Relaxed surfaces of Mg4Zr5 (P63mc)

Miller indices refer to the conventional cell with roughly a = 9.6 Å, c = 15.3 Å. A slab's termination, or an adsorbate's site, needn't be the most stable one. Unless it was free, the lattice is the bulk crystal's, which may come from another functional.

A (10-11) slab (48 Mg and 60 Zr atoms), relaxed in r2SCAN with the first 36 atoms held:
108
Lattice="9.6273 0 0 4.8137 17.4888 0 0 0 27.6608" pbc="T T F"
Zr 3.201 2.046 12.377
Zr 6.426 2.046 12.377
Mg 9.627 2.109 12.408
Mg 8.033 7.931 12.419
Mg 11.221 7.931 12.419
Mg 6.406 13.736 12.407
Zr 9.627 13.659 12.402
Mg 12.849 13.736 12.407
Zr 4.814 7.812 12.478
Zr 4.814 4.731 12.74
Mg 1.592 4.777 12.802
Mg 8.035 4.777 12.802
Mg 3.216 10.631 12.818
Mg 6.412 10.631 12.818
Mg 9.627 10.589 12.792
Zr 8.061 16.381 12.754
Zr 11.193 16.381 12.754
Mg 4.814 16.452 12.832
Mg 1.61 0.739 14.831
Zr 4.814 0.714 14.832
Mg 8.017 0.739 14.831
Zr 3.248 6.511 14.829
Zr 6.38 6.511 14.829
Mg 9.627 6.615 14.846
Mg 4.814 12.421 14.831
Zr 8.063 12.496 14.914
Zr 11.192 12.496 14.914
Zr 9.627 15.12 15.127
Zr 3.175 3.378 15.235
Zr 6.452 3.378 15.235
Zr 4.814 9.247 15.223
Mg 8.017 9.259 15.244
Mg 11.237 9.259 15.244
Zr 9.627 3.52 15.341
Mg 6.408 15.136 15.259
Mg 12.847 15.136 15.259
Mg 3.227 4.71 7.519
Mg 6.4 4.71 7.519
Mg 9.627 16.367 7.502
Mg 4.814 10.571 7.601
Zr 9.627 4.624 7.667
Zr 8.08 10.464 7.678
Zr 11.175 10.464 7.678
Zr 6.344 16.476 7.751
Zr 12.911 16.476 7.751
Mg 3.168 1.66 7.866
Mg 6.459 1.66 7.866
Mg 6.399 13.246 7.872
Mg 12.856 13.246 7.872
Zr 8.11 7.274 8.017
Zr 11.145 7.274 8.017
Zr 9.627 13.136 8.035
Zr 4.814 7.464 8.096
Zr 9.627 1.674 8.151
Zr 7.983 15.035 9.84
Zr 11.271 15.035 9.84
Mg 4.814 3.376 9.94
Zr 3.098 9.204 9.856
Zr 6.53 9.204 9.856
Zr 9.627 9.217 9.932
Mg 1.635 3.471 10.029
Mg 7.992 3.471 10.029
Zr 4.814 15.157 10
Zr 4.814 0.203 10.315
Zr 7.959 11.94 10.329
Zr 11.296 11.94 10.329
Zr 1.728 0.227 10.408
Zr 7.9 0.227 10.408
Mg 9.627 6.097 10.428
Zr 3.233 6.197 10.384
Zr 6.394 6.197 10.384
Mg 4.814 11.935 10.404
Zr 4.814 5.257 17.23
Zr 3.111 11.036 17.235
Zr 6.517 11.036 17.235
Mg 4.814 16.918 17.174
Zr 1.715 5.219 17.261
Zr 7.913 5.219 17.261
Mg 8.05 16.936 17.268
Mg 11.205 16.936 17.268
Zr 9.627 11.2 17.362
Zr 4.814 13.645 17.642
Zr 1.586 2.138 17.697
Mg 4.814 2.121 17.711
Zr 8.042 2.138 17.697
Zr 3.194 7.982 17.663
Zr 6.433 7.982 17.663
Mg 9.627 7.97 17.733
Zr 7.932 13.737 17.737
Zr 11.323 13.737 17.737
Zr 9.627 3.885 19.472
Zr 6.293 15.667 19.504
Zr 12.962 15.667 19.504
Zr 4.814 9.928 19.567
Mg 3.19 3.933 19.762
Mg 6.437 3.933 19.762
Mg 7.993 9.741 19.823
Mg 11.262 9.741 19.823
Mg 9.627 15.623 19.767
Zr 9.627 0.747 19.933
Zr 6.38 12.467 19.933
Zr 12.875 12.467 19.933
Mg 4.814 6.663 19.995
Mg 3.205 0.777 20.118
Mg 6.422 0.777 20.118
Mg 8.039 6.626 20.075
Mg 11.215 6.626 20.075
Mg 9.627 12.503 20.117

A (10-10) slab (48 Mg and 60 Zr atoms), relaxed in r2SCAN:
108
Lattice="9.6273 0 0 0 15.3735 0 0 0 32.8309" pbc="T T F"
Mg 3.163 3.832 7.638
Mg 6.464 3.832 7.638
Zr 0 3.652 8.082
Mg 4.814 1.239 8.537
Mg 1.602 6.4 8.623
Mg 8.025 6.4 8.623
Zr 1.614 1.338 8.672
Zr 8.014 1.338 8.672
Mg 4.814 6.369 8.668
Mg 1.626 8.996 10.335
Mg 8.002 8.996 10.335
Zr 4.814 3.822 10.4
Mg 1.589 14.032 10.356
Mg 8.039 14.032 10.356
Zr 1.77 3.821 10.459
Zr 7.857 3.821 10.459
Zr 4.814 8.997 10.499
Zr 4.814 14.052 10.459
Zr 3.198 1.175 11.217
Zr 6.43 1.175 11.217
Zr 0 1.409 11.206
Mg 0 6.423 11.293
Mg 0 11.55 11.288
Zr 3.231 6.44 11.368
Zr 6.396 6.44 11.368
Zr 3.222 11.459 11.551
Zr 6.405 11.459 11.551
Zr 3.253 3.757 13.123
Zr 6.374 3.757 13.123
Zr 0 9.074 13.14
Zr 3.173 14.035 13.116
Zr 6.454 14.035 13.116
Mg 0 3.851 13.175
Zr 3.175 8.863 13.221
Zr 6.452 8.863 13.221
Mg 0 14.088 13.151
Zr 4.814 1.149 14.116
Mg 1.598 1.258 14.054
Mg 8.03 1.258 14.054
Mg 1.592 6.364 14.095
Mg 8.035 6.364 14.095
Zr 1.684 11.439 14.092
Zr 4.814 11.395 14.143
Zr 7.944 11.439 14.092
Zr 4.814 6.3 14.174
Zr 4.814 3.731 15.785
Mg 1.6 3.84 15.899
Mg 8.027 3.84 15.899
Zr 1.561 9.036 15.946
Zr 8.066 9.036 15.946
Mg 4.814 14.032 15.924
Mg 1.617 14.09 15.917
Mg 8.011 14.09 15.917
Mg 4.814 8.925 16.023
Mg 0 1.238 16.808
Zr 3.253 1.349 16.885
Zr 6.375 1.349 16.885
Mg 0 6.345 16.906
Mg 3.197 6.404 16.914
Mg 6.43 6.404 16.914
Mg 3.213 11.527 16.932
Mg 6.414 11.527 16.932
Zr 0 11.418 17.046
Zr 0 3.709 18.688
Zr 3.13 3.752 18.739
Zr 6.497 3.752 18.739
Zr 0 8.836 18.715
Zr 0 13.986 18.657
Mg 3.222 14.051 18.736
Mg 6.406 14.051 18.736
Mg 3.216 8.945 18.777
Mg 6.411 8.945 18.777
Zr 1.638 1.176 19.609
Zr 7.989 1.176 19.609
Zr 4.814 1.388 19.691
Zr 1.64 6.348 19.715
Zr 7.987 6.348 19.715
Mg 4.814 6.401 19.68
Zr 1.561 11.443 19.708
Zr 8.067 11.443 19.708
Mg 4.814 11.538 19.656
Zr 1.592 3.772 21.28
Zr 8.036 3.772 21.28
Mg 4.814 3.863 21.543
Zr 1.582 14.127 21.463
Mg 4.814 14.109 21.538
Zr 8.045 14.127 21.463
Zr 1.616 8.862 21.614
Zr 8.011 8.862 21.614
Zr 4.814 9.096 21.625
Zr 0 1.311 22.332
Zr 0 6.366 22.372
Zr 0 11.508 22.431
Zr 3.043 11.507 22.372
Zr 6.584 11.507 22.372
Mg 3.188 1.31 22.496
Mg 6.439 1.31 22.496
Mg 3.225 6.345 22.475
Mg 6.402 6.345 22.475
Zr 3.2 9.025 24.159
Zr 6.427 9.025 24.159
Mg 0 14.055 24.163
Mg 3.211 14.087 24.208
Mg 6.416 14.087 24.208
Mg 0 8.925 24.294
Zr 4.814 11.339 24.749
Mg 1.65 11.519 25.193
Mg 7.977 11.519 25.193

A (0001) slab (24 Mg and 30 Zr atoms), relaxed in r2SCAN with the first 18 atoms held:
54
Lattice="9.6273 0 0 -4.8137 8.3375 0 0 0 27.9099" pbc="T T F"
Zr 1.613 0.931 12.653
Mg 4.814 0.934 12.723
Zr 8.015 0.931 12.653
Mg 0 3.699 12.674
Mg 3.216 3.702 12.723
Mg 6.412 3.702 12.723
Mg -1.61 6.488 12.674
Mg 1.61 6.488 12.674
Zr 4.814 6.475 12.653
Zr 0 1.892 15.187
Zr -3.175 7.391 15.187
Zr 3.175 7.391 15.187
Mg 3.221 1.86 15.256
Mg 6.406 1.86 15.256
Mg 4.814 4.618 15.256
Zr -1.565 4.655 15.362
Zr 1.565 4.655 15.362
Zr 0 7.365 15.362
Mg 0 3.731 7.481
Mg -1.583 6.472 7.481
Mg 1.583 6.472 7.481
Zr 1.639 0.946 7.579
Zr 7.988 0.946 7.579
Zr 4.814 6.445 7.579
Zr 4.814 0.991 7.722
Zr 3.265 3.673 7.722
Zr 6.362 3.673 7.722
Zr 0 1.818 9.995
Zr -3.239 7.428 9.995
Zr 3.239 7.428 9.995
Zr 3.105 1.793 10.076
Zr 6.523 1.793 10.076
Mg -1.597 4.636 10.143
Mg 1.597 4.636 10.143
Zr 4.814 4.752 10.076
Mg 0 7.402 10.143
Zr 1.575 0.909 17.747
Zr 8.052 0.909 17.747
Zr 4.814 6.519 17.747
Zr 0 3.568 17.775
Zr -1.724 6.554 17.775
Zr 1.724 6.554 17.775
Mg 4.814 0.949 17.863
Mg 3.228 3.694 17.863
Mg 6.399 3.694 17.863
Zr 0 1.78 20.203
Zr -3.272 7.447 20.203
Zr 3.272 7.447 20.203
Mg 3.172 1.831 20.42
Mg 6.455 1.831 20.42
Mg -1.585 4.643 20.399
Mg 1.585 4.643 20.399
Mg 4.814 4.675 20.42
Mg 0 7.389 20.399

A (20-21) slab (72 Mg and 90 Zr atoms), relaxed in r2SCAN with the first 90 atoms held:
162
Lattice="9.6273 0 0 4.8137 31.8573 0 0 0 30.1977" pbc="T T F"
Zr 6.518 25.43 11.802
Zr 9.627 25.404 11.809
Zr 12.737 25.43 11.802
Zr 3.201 4.185 11.855
Zr 6.426 4.185 11.855
Mg 9.627 4.253 11.871
Mg 4.814 14.846 11.857
Zr 8.063 14.938 11.92
Zr 11.192 14.938 11.92
Zr 3.248 1.202 12.948
Zr 6.38 1.202 12.948
Mg 9.627 1.289 13.007
Zr 4.814 11.847 12.968
Mg 8.017 11.864 12.986
Mg 11.237 11.864 12.986
Mg 9.627 22.5 13.002
Zr 6.378 22.611 12.993
Zr 12.876 22.611 12.993
Zr 3.248 9.094 13.214
Zr 6.38 9.094 13.214
Mg 9.627 9.199 13.207
Mg 4.814 19.767 13.212
Mg 8.029 19.815 13.223
Mg 11.225 19.815 13.223
Zr 9.627 30.33 13.231
Mg 6.406 30.405 13.218
Mg 12.849 30.405 13.218
Zr 3.175 6.139 14.33
Zr 6.452 6.139 14.33
Mg 9.627 27.431 14.318
Mg 6.412 27.479 14.333
Mg 12.843 27.479 14.333
Zr 9.627 6.301 14.401
Zr 4.814 16.75 14.354
Zr 7.923 16.769 14.372
Zr 11.331 16.769 14.372
Mg 1.61 3.477 14.544
Mg 8.017 3.477 14.544
Zr 3.175 14.053 14.515
Zr 6.452 14.053 14.515
Zr 9.627 14.229 14.536
Zr 4.814 3.454 14.551
Mg 8.033 24.759 14.566
Mg 11.221 24.759 14.566
Zr 4.814 24.657 14.651
Zr 4.814 0.522 15.547
Zr 4.814 21.719 15.614
Mg 1.594 0.567 15.672
Mg 8.033 0.567 15.672
Zr 3.201 11.116 15.664
Zr 6.426 11.116 15.664
Mg 9.627 11.183 15.685
Mg 8.035 21.778 15.664
Mg 11.22 21.778 15.664
Zr 1.704 8.41 15.826
Zr 4.814 8.384 15.832
Zr 7.923 8.41 15.826
Zr 3.201 19.022 15.878
Zr 6.426 19.022 15.878
Mg 9.627 19.091 15.894
Mg 4.814 29.684 15.88
Zr 8.063 29.776 15.944
Zr 11.192 29.776 15.944
Mg 4.814 5.48 17.025
Zr 1.565 5.592 17.017
Zr 8.063 5.592 17.017
Zr 3.248 16.04 16.971
Zr 6.38 16.04 16.971
Mg 9.627 16.127 17.031
Zr 4.814 26.685 16.991
Mg 8.017 26.702 17.009
Mg 11.237 26.702 17.009
Mg 9.627 2.747 17.236
Mg 3.216 2.796 17.246
Mg 6.412 2.796 17.246
Mg 8.035 13.386 17.242
Mg 11.22 13.386 17.242
Zr 6.38 23.932 17.238
Zr 12.875 23.932 17.238
Mg 9.627 24.037 17.231
Zr 4.814 13.31 17.255
Mg 4.814 10.412 18.341
Mg 1.598 10.459 18.357
Mg 8.029 10.459 18.357
Zr 3.175 20.976 18.353
Zr 6.452 20.976 18.353
Zr 9.627 21.139 18.424
Zr 4.814 31.587 18.377
Zr 7.923 31.606 18.395
Zr 11.331 31.606 18.395
Mg 3.163 2.655 7.636
Mg 6.464 2.655 7.636
Mg 9.627 31.772 7.839
Zr 9.627 2.376 8.001
Zr 6.424 31.843 8.015
Zr 12.83 31.843 8.015
Mg 6.395 28.821 8.945
Mg 12.859 28.821 8.945
Zr 9.627 28.794 9.09
Mg 4.814 4.813 9.229
Mg 1.593 4.899 9.227
Mg 8.035 4.899 9.227
Mg 4.814 26.192 9.27
Zr 8.074 26.115 9.359
Zr 11.181 26.115 9.359
Zr 4.814 1.893 10.298
Zr 1.757 1.927 10.367
Zr 7.87 1.927 10.367
Zr 8.094 23.102 10.42
Zr 11.161 23.102 10.42
Zr 7.997 31.034 10.432
Zr 11.258 31.034 10.432
Mg 3.225 20.489 10.535
Mg 6.402 20.489 10.535
Zr 4.814 23.314 10.483
Zr 4.814 31.267 10.492
Zr 9.627 20.446 10.653
Mg 1.617 6.943 11.59
Mg 8.01 6.943 11.59
Mg 3.167 17.593 11.592
Mg 6.46 17.593 11.592
Zr 7.97 28.162 11.623
Zr 11.285 28.162 11.623
Zr 4.814 6.787 11.723
Mg 4.814 28.209 11.688
Zr 9.627 17.621 11.786
Zr 9.627 7.696 18.38
Mg 8.038 18.299 18.542
Mg 11.217 18.299 18.542
Zr 4.814 18.395 18.483
Zr 6.497 28.893 18.542
Zr 12.758 28.893 18.542
Mg 3.189 7.751 18.598
Mg 6.438 7.751 18.598
Zr 9.627 29.072 18.627
Zr 9.627 4.719 19.532
Mg 3.197 4.757 19.683
Mg 6.431 4.757 19.683
Zr 6.426 26.044 19.655
Mg 9.627 26.037 19.723
Zr 12.828 26.044 19.655
Zr 1.484 2.086 19.757
Zr 8.143 2.086 19.757
Zr 7.875 23.288 19.818
Zr 11.38 23.288 19.818
Mg 4.814 2.085 19.927
Zr 4.814 23.305 19.881
Zr 6.378 30.909 20.843
Zr 12.877 30.909 20.843
Zr 8.012 20.429 20.866
Zr 11.242 20.429 20.866
Mg 4.814 20.335 20.983
Mg 9.627 31.006 20.997
Zr 4.814 28.346 21.098
Mg 8.001 28.255 21.357
Mg 11.253 28.255 21.357
Zr 9.627 22.486 22.095
Mg 4.814 25.301 22.233
Mg 8.035 25.279 22.288
Mg 11.219 25.279 22.288
Mg 6.461 22.572 22.538
Mg 12.793 22.572 22.538

A (21-33) slab (96 Mg and 120 Zr atoms), relaxed in r2SCAN with the first 108 atoms held:
216
Lattice="18.1392 0 0 -2.5548 25.3431 0 0 0 28.607" pbc="T T F"
Zr 8.064 3.176 11.887
Zr 14.039 3.283 11.943
Mg 1.985 3.246 11.98
Zr 7.139 11.647 11.955
Mg 1.139 11.692 11.971
Mg 13.253 11.703 11.974
Zr 0.267 20.151 11.963
Mg 12.388 20.154 11.995
Zr 11.036 2.338 12.119
Zr 17.04 2.313 12.133
Zr 4.1 10.801 12.124
Zr 10.193 10.783 12.106
Mg 16.293 10.798 12.147
Zr 3.284 19.24 12.066
Mg 9.396 19.241 12.149
Zr 15.378 19.197 12.069
Zr 6.255 20.098 12.053
Zr 5.118 2.39 12.183
Zr 7.159 6.321 12.837
Mg 1.175 6.219 12.901
Zr 13.357 6.238 12.899
Mg 0.285 14.664 12.869
Mg 6.378 14.666 12.885
Mg -0.521 23.112 12.89
Mg 5.515 23.117 12.903
Mg 11.543 23.093 12.883
Zr 16.229 5.18 13.023
Mg 9.354 13.737 13.02
Mg 15.447 13.74 13.036
Zr 12.463 14.696 12.965
Mg 2.474 22.207 13.027
Mg 8.548 22.191 13.04
Zr 4.287 5.278 13.055
Mg 10.244 5.297 13.051
Zr 3.394 13.737 13.122
Mg 14.585 22.191 13.054
Zr 1.123 0.717 13.748
Zr 12.354 9.143 13.713
Zr 6.308 9.184 13.702
Mg 7.224 0.716 13.792
Zr 13.169 0.705 13.771
Mg 0.327 9.169 13.792
Zr 14.578 16.746 13.807
Zr -0.589 17.614 13.761
Zr 5.416 17.642 13.767
Zr 11.633 17.585 13.838
Zr 9.337 8.246 13.904
Mg 3.319 8.254 13.936
Zr 2.415 16.662 13.894
Mg 8.5 16.709 13.918
Mg 1.629 25.146 13.915
Mg 7.654 25.155 13.908
Zr 13.654 25.193 13.88
Zr 15.324 8.325 13.973
Zr 0.267 3.694 14.647
Zr 5.509 12.061 14.571
Zr 11.484 12.168 14.627
Zr 4.585 20.533 14.64
Zr 6.255 3.641 14.737
Mg 12.388 3.696 14.679
Mg -0.57 12.131 14.664
Mg -1.416 20.577 14.655
Mg 10.698 20.588 14.659
Zr 15.378 2.74 14.753
Zr 3.284 2.782 14.751
Mg 9.396 2.783 14.833
Zr 8.481 11.223 14.804
Zr 14.485 11.198 14.818
Zr 1.545 19.687 14.808
Zr 7.638 19.669 14.79
Mg 13.739 19.683 14.832
Zr 2.563 11.275 14.867
Zr 4.604 15.206 15.521
Mg 11.543 6.636 15.567
Mg -0.521 6.655 15.574
Mg 5.515 6.659 15.587
Mg -1.38 15.104 15.585
Zr 10.802 15.123 15.583
Mg -2.27 23.55 15.553
Mg 3.823 23.552 15.57
Zr 9.908 23.582 15.65
Mg 2.474 5.749 15.712
Mg 8.548 5.733 15.724
Mg 14.585 5.733 15.738
Zr 13.674 14.066 15.707
Zr 1.732 14.164 15.74
Mg 7.69 14.183 15.735
Mg 6.799 22.623 15.704
Mg 12.893 22.626 15.721
Zr 0.839 22.622 15.806
Zr 17.55 1.157 16.446
Zr 16.708 9.602 16.432
Zr 9.799 18.029 16.398
Zr 3.754 18.07 16.386
Zr 14.578 0.288 16.491
Zr 11.633 1.127 16.522
Zr 5.416 1.185 16.451
Mg 4.669 9.602 16.476
Zr 10.614 9.591 16.455
Mg 15.911 18.054 16.476
Zr 2.415 0.204 16.579
Mg 8.5 0.252 16.602
Mg 1.629 8.688 16.6
Mg 7.654 8.698 16.593
Zr 13.654 8.735 16.564
Mg 0.764 17.139 16.62
Zr 6.782 17.132 16.589
Zr 12.77 17.211 16.657
Mg 2.775 22.247 7.627
Mg 8.905 22.236 7.673
Mg 11.834 21.316 7.753
Mg -0.157 21.388 7.817
Zr 14.947 22.257 7.814
Zr 5.88 21.403 7.975
Mg 11.061 24.29 8.498
Zr 1.906 25.181 8.55
Zr 4.845 24.292 8.649
Zr 14.197 25.048 8.64
Zr 7.948 25.208 8.593
Zr -0.963 24.237 8.75
Mg 15.778 2.792 9.32
Mg 3.666 2.865 9.333
Mg 1.968 19.688 9.285
Zr 13.923 19.715 9.346
Mg 0.745 1.883 9.407
Zr 9.672 2.694 9.442
Zr 8.114 19.78 9.397
Zr 6.59 1.788 9.516
Zr 11.002 18.829 9.548
Zr 12.68 1.843 9.569
Zr -1.118 18.82 9.593
Zr 5.101 19.016 9.608
Mg 2.834 5.796 10.202
Zr 7.154 22.806 10.167
Mg -0.131 4.902 10.319
Mg 11.894 4.865 10.327
Mg 8.902 5.765 10.276
Zr -1.925 21.591 10.347
Mg 1.175 22.707 10.309
Zr 13.291 22.668 10.266
Zr 14.987 5.772 10.425
Mg 10.25 21.735 10.438
Zr 4.208 21.79 10.426
Zr 5.923 4.837 10.534
Zr 14.93 0.254 10.977
Mg 7.246 17.194 11.029
Zr 8.836 0.286 11.055
Zr 13.128 17.291 11.091
Mg 2.893 0.335 11.166
Mg 11.065 7.818 11.199
Zr 1.968 8.709 11.196
Mg 10.191 16.22 11.239
Mg 4.146 16.299 11.238
Zr 1.061 17.253 11.199
Zr 9.399 24.67 11.208
Zr 4.887 7.875 11.331
Zr 14.177 8.636 11.291
Zr 7.977 8.765 11.258
Zr 16.198 16.411 11.313
Mg 3.296 24.724 11.308
Zr 15.339 24.786 11.334
Zr 17.173 7.807 11.354
Zr 4.628 3.988 17.235
Zr 15.967 12.447 17.193
Zr 3.788 12.635 17.186
Mg 16.719 4.054 17.261
Zr 12.801 11.59 17.259
Zr 0.72 11.651 17.33
Zr 2.934 20.905 17.292
Mg 15.042 21.049 17.254
Zr 8.905 21.08 17.302
Zr 7.707 3.04 17.437
Zr 1.683 3.127 17.425
Mg 10.705 4.147 17.374
Mg 9.821 12.538 17.421
Zr 11.911 20.086 17.434
Mg 6.837 11.673 17.49
Zr -0.061 20.126 17.497
Zr 5.992 20.116 17.469
Mg 13.736 3.207 17.561
Mg 14.154 24.012 18.219
Mg 12.062 14.61 18.344
Mg 2.966 15.523 18.284
Mg 8.975 15.54 18.307
Mg 15.066 15.516 18.262
Zr 8.13 23.991 18.302
Zr 2.022 24.13 18.256
Mg -0.085 14.557 18.382
Mg 5.998 14.609 18.373
Zr 11.084 22.936 18.437
Mg 5.084 23.033 18.373
Zr -0.943 23.087 18.422
Zr 3.775 1.566 18.934
Zr 9.835 1.553 18.982
Zr 8.219 18.568 19.037
Zr 14.228 18.661 18.974
Zr 12.855 0.536 19.094
Zr 6.935 0.731 19.106
Mg 15.891 1.578 19.142
Zr 11.147 17.673 19.1
Mg 5.102 17.636 19.167
Mg 2.068 18.499 19.191
Mg 0.74 0.757 19.323
Mg -0.938 17.539 19.269
Zr 1.2 21.521 19.743
Zr 13.442 21.363 19.805
Zr -1.809 20.535 19.972
Zr 10.313 20.518 19.956
Mg 4.26 20.546 20.148
Mg 7.259 21.397 20.099
Mg 0.386 24.342 20.822
Mg 12.514 24.334 20.813
Mg 6.38 24.428 20.84
Mg 3.442 23.512 20.932
Mg 9.463 23.526 20.965
Mg 15.451 23.454 20.978

A (11-22) slab (72 Mg and 90 Zr atoms), relaxed in r2SCAN with the first 56 atoms held:
162
Lattice="16.675 0 0 0 18.1392 0 0 0 28.6337" pbc="T T F"
Zr 14.88 8.064 12.841
Zr 10.133 17.133 12.841
Zr 9.269 1.966 12.936
Mg 14.825 1.985 12.944
Zr 10.23 4.969 12.914
Zr 9.242 7.971 12.945
Zr 15.744 11.036 12.936
Mg 10.187 11.055 12.944
Zr 14.783 14.039 12.914
Zr 15.771 17.04 12.945
Mg 3.702 2.033 12.96
Mg 4.618 5.029 12.951
Zr 15.703 5.118 13.006
Mg 3.699 8.07 12.974
Mg 4.636 11.103 12.96
Mg 3.72 14.098 12.951
Zr 9.31 14.187 13.006
Mg 4.638 17.139 12.974
Zr 0.931 1.123 14.282
Mg 6.488 1.139 14.295
Mg 12.039 1.175 14.331
Zr 7.391 4.1 14.302
Mg 1.86 4.183 14.3
Zr 12.992 4.287 14.333
Zr 6.529 7.139 14.272
Mg 0.939 7.224 14.325
Zr 11.928 7.159 14.285
Mg 1.85 10.209 14.295
Zr 7.406 10.193 14.282
Mg 12.973 10.244 14.331
Zr 0.946 13.169 14.302
Mg 6.478 13.253 14.3
Zr 12.02 13.357 14.333
Zr 1.808 16.209 14.272
Zr 13.084 16.229 14.285
Mg 7.399 16.293 14.325
Zr 14.813 0.267 15.649
Zr 15.729 3.284 15.604
Zr 9.242 6.308 15.6
Zr 10.2 9.337 15.649
Zr 9.284 12.354 15.604
Zr 15.771 15.378 15.6
Mg 3.699 0.285 15.659
Mg 9.272 0.327 15.686
Mg 10.197 3.319 15.681
Zr 14.88 6.255 15.729
Mg 3.699 6.378 15.676
Mg 4.638 9.354 15.659
Mg 15.741 9.396 15.686
Mg 14.815 12.388 15.681
Zr 10.133 15.324 15.729
Mg 4.638 15.447 15.676
Zr 4.655 3.394 15.76
Zr 3.683 12.463 15.76
Zr 6.542 5.509 16.92
Zr 1.795 14.578 16.92
Mg 3.666 5.321 7.624
Mg 4.672 14.39 7.624
Mg 4.597 2.399 7.684
Mg 3.74 11.469 7.684
Zr 4.593 8.438 7.835
Zr 3.745 17.507 7.835
Mg 6.495 4.56 8.817
Mg 1.843 13.629 8.817
Zr 1.888 1.625 8.99
Zr 0.928 4.484 9.008
Zr 1.842 7.41 8.964
Zr 6.45 10.694 8.99
Zr 7.409 13.553 9.008
Zr 6.495 16.48 8.964
Zr 7.382 1.44 9.052
Zr 7.195 7.705 9.078
Zr 0.956 10.51 9.052
Zr 1.143 16.775 9.078
Zr 4.762 0.639 10.224
Mg 15.77 0.739 10.174
Mg 14.763 3.675 10.241
Mg 10.164 6.705 10.221
Zr 3.575 9.708 10.224
Mg 9.242 9.809 10.174
Mg 10.25 12.745 10.241
Mg 14.849 15.774 10.221
Zr 10.031 0.612 10.321
Zr 9.197 3.619 10.334
Mg 3.651 3.73 10.341
Zr 15.849 6.611 10.265
Zr 4.6 6.761 10.319
Zr 14.981 9.682 10.321
Zr 15.815 12.688 10.334
Mg 4.687 12.799 10.341
Zr 9.164 15.68 10.265
Zr 3.738 15.83 10.319
Mg 12.022 2.842 11.544
Zr 6.443 2.887 11.548
Zr 7.395 5.869 11.467
Mg 12.99 11.912 11.544
Zr 1.894 11.957 11.548
Zr 0.942 14.939 11.467
Zr 0.925 8.844 11.553
Mg 12.055 8.93 11.559
Zr 7.413 17.913 11.553
Mg 12.957 17.999 11.559
Mg 0.887 2.886 11.66
Mg 1.841 5.856 11.655
Zr 12.977 5.937 11.725
Zr 6.516 8.828 11.691
Mg 7.451 11.956 11.66
Mg 6.497 14.926 11.655
Zr 12.035 15.006 11.725
Zr 1.821 17.897 11.691
Mg 1.899 8.539 16.938
Mg 6.438 17.609 16.938
Zr 1.905 2.393 16.968
Zr 7.384 2.514 17.032
Zr 0.914 5.413 16.952
Zr 7.396 8.554 17.001
Zr 6.432 11.463 16.968
Zr 0.953 11.583 17.032
Zr 7.424 14.482 16.952
Zr 0.942 17.623 17.001
Mg 12.977 2.461 17.091
Mg 12.044 5.52 17.098
Mg 12.983 8.528 17.103
Mg 12.035 11.531 17.091
Mg 12.969 14.59 17.098
Mg 12.03 17.598 17.103
Zr 14.956 4.648 18.249
Zr 10.056 13.718 18.249
Zr 15.814 1.698 18.312
Mg 10.093 7.655 18.285
Zr 15.949 7.717 18.256
Zr 9.198 10.767 18.312
Mg 14.92 16.725 18.285
Zr 9.063 16.787 18.256
Zr 4.609 1.611 18.423
Mg 10.191 1.627 18.405
Zr 3.56 4.569 18.402
Mg 9.241 4.639 18.433
Mg 4.667 7.643 18.352
Zr 3.729 10.681 18.423
Mg 14.822 10.697 18.405
Zr 4.778 13.639 18.402
Mg 15.771 13.709 18.433
Mg 3.67 16.713 18.352
Zr 7.364 0.75 19.545
Zr 0.933 3.784 19.494
Zr 6.362 3.761 19.471
Zr 1.804 6.929 19.502
Zr 0.974 9.82 19.545
Zr 1.976 12.83 19.471
Zr 7.405 12.853 19.494
Zr 6.534 15.998 19.502
Mg 7.377 6.814 19.711
Mg 0.96 15.884 19.711
Mg 1.776 0.741 19.801
Mg 6.562 9.811 19.801
Mg 3.75 2.939 20.983
Mg 4.586 5.989 20.955
Mg 3.693 8.923 20.998
Mg 4.587 12.009 20.983
Mg 3.752 15.059 20.955
Mg 4.644 17.993 20.998
